Relaxed structures from a DFT study of the etch step *OH + *OH → *O + H2O(g) (H2O forming from OH and a neighbouring OH; once the site has reacted with 2 HF) on bare anatase TiO2(101)

They can include metastable forms and reference structures, such as a clean host or a free molecule. Learned potentials proposed many of the starting structures, and made any amorphous part.

A slab (F2O95Ti48), relaxed in r2SCAN+rVV10 with the first 36 atoms held:
145
Lattice="11.3252 0 0 0 10.2475 0 0 0 27.5" pbc="T T F"
O 3.773 1.525 6
O 7.548 1.525 6
O 11.323 1.525 6
O 1.885 6.649 6
O 5.661 6.649 6
O 9.436 6.649 6
O 1.886 3.627 6.66
O 5.661 3.627 6.66
O 9.436 3.627 6.66
O 3.773 8.751 6.66
O 7.548 8.751 6.66
O 11.323 8.751 6.66
Ti 3.774 3.12 6.878
Ti 7.549 3.12 6.878
Ti 11.324 3.12 6.878
Ti 1.886 8.243 6.878
Ti 5.661 8.243 6.878
Ti 9.436 8.243 6.878
Ti 3.773 0.345 7.408
Ti 7.548 0.345 7.408
Ti 11.323 0.345 7.408
O 3.773 5.083 7.402
O 7.548 5.083 7.402
O 11.323 5.083 7.402
Ti 1.885 5.469 7.408
Ti 5.66 5.469 7.408
Ti 9.435 5.469 7.408
O 1.886 10.207 7.402
O 5.661 10.207 7.402
O 9.436 10.207 7.402
O 3.773 2.171 8.378
O 7.549 2.171 8.378
O 11.324 2.171 8.378
O 1.886 7.295 8.378
O 5.661 7.295 8.378
O 9.436 7.295 8.378
O 5.661 5.041 9.45
O 1.886 5.043 9.452
O 9.435 5.043 9.453
O -0.001 10.16 9.464
O 3.772 10.162 9.453
O 7.549 10.162 9.451
Ti 0.003 1.635 10.312
Ti 3.77 1.67 10.322
Ti 7.546 1.671 10.32
Ti 1.885 6.793 10.321
Ti 5.659 6.795 10.32
Ti 9.439 6.805 10.306
O 1.884 2.066 10.372
O 5.661 2.068 10.368
O 9.438 2.068 10.37
O 3.773 7.193 10.374
O 7.55 7.193 10.372
O 11.322 7.192 10.378
O 3.773 3.564 10.939
O 7.549 3.563 10.941
O 11.323 3.567 10.938
O 5.661 8.688 10.946
O 9.435 8.687 10.946
Ti 1.877 3.946 10.99
Ti 5.659 3.949 10.986
Ti 9.447 3.934 10.98
O 1.886 8.687 10.951
Ti 3.772 9.077 10.996
Ti 7.548 9.076 10.992
Ti 0 9.058 11.059
O 3.775 0.611 11.844
O 7.549 0.611 11.843
O 1.877 5.736 11.847
O 5.662 5.732 11.842
O 9.444 5.74 11.846
O 11.322 0.613 11.853
O 1.887 3.534 12.954
O 5.659 3.531 12.956
O 9.437 3.539 12.959
O 3.768 8.658 12.966
O 7.554 8.656 12.961
O 11.322 8.651 12.995
Ti 9.444 5.361 13.749
Ti 0.012 0.137 13.809
Ti 3.768 0.195 13.817
Ti 7.535 0.194 13.81
Ti 1.885 5.322 13.805
Ti 5.659 5.32 13.804
O 1.887 0.576 13.857
O 5.66 0.578 13.857
O 9.438 0.576 13.862
O 3.773 5.703 13.866
O 7.552 5.709 13.859
O 11.32 5.7 13.898
O 3.774 2.071 14.437
O 7.549 2.069 14.433
O 11.324 2.079 14.425
Ti 9.453 2.434 14.448
O 5.659 7.202 14.414
Ti 1.875 2.471 14.478
Ti 5.659 2.478 14.482
O 1.889 7.193 14.455
O 9.433 7.196 14.464
Ti 3.771 7.6 14.493
Ti 7.543 7.6 14.487
Ti 0.005 7.556 14.674
O 1.888 4.226 15.341
O 5.672 4.23 15.344
O 9.425 4.243 15.347
O 0.014 9.379 15.379
O 3.771 9.36 15.358
O 7.538 9.36 15.351
O 1.875 1.983 16.422
O 5.666 1.981 16.434
O 9.45 1.999 16.429
O 3.801 7.122 16.436
O 7.487 7.122 16.431
O 0.017 7.143 16.52
Ti 9.466 3.952 17.201
O 9.437 9.375 17.337
Ti 1.89 3.844 17.366
Ti 5.665 3.812 17.388
O 3.784 4.211 17.362
O 7.551 4.195 17.39
O 11.314 4.213 17.381
Ti 0.032 8.874 17.395
Ti 3.763 8.947 17.402
Ti 7.519 8.944 17.389
O 1.884 9.335 17.425
O 5.666 9.337 17.409
Ti 5.658 1.05 17.942
Ti 9.462 0.954 17.854
Ti 1.876 1.067 17.937
Ti 3.78 6.168 17.935
Ti 7.523 6.17 17.931
O 9.403 5.687 18.044
O 3.774 0.549 18.141
O 1.92 5.674 18.122
O 7.569 0.55 18.16
O 11.304 0.579 18.164
O 5.662 5.648 18.175
Ti 0.012 6.098 18.365
O 5.659 2.646 18.808
O 1.899 2.669 18.785
F 9.425 2.674 18.8
O 3.779 7.774 18.805
O 7.571 7.777 18.797
O 11.298 7.847 18.884
F 11.271 5.366 19.973
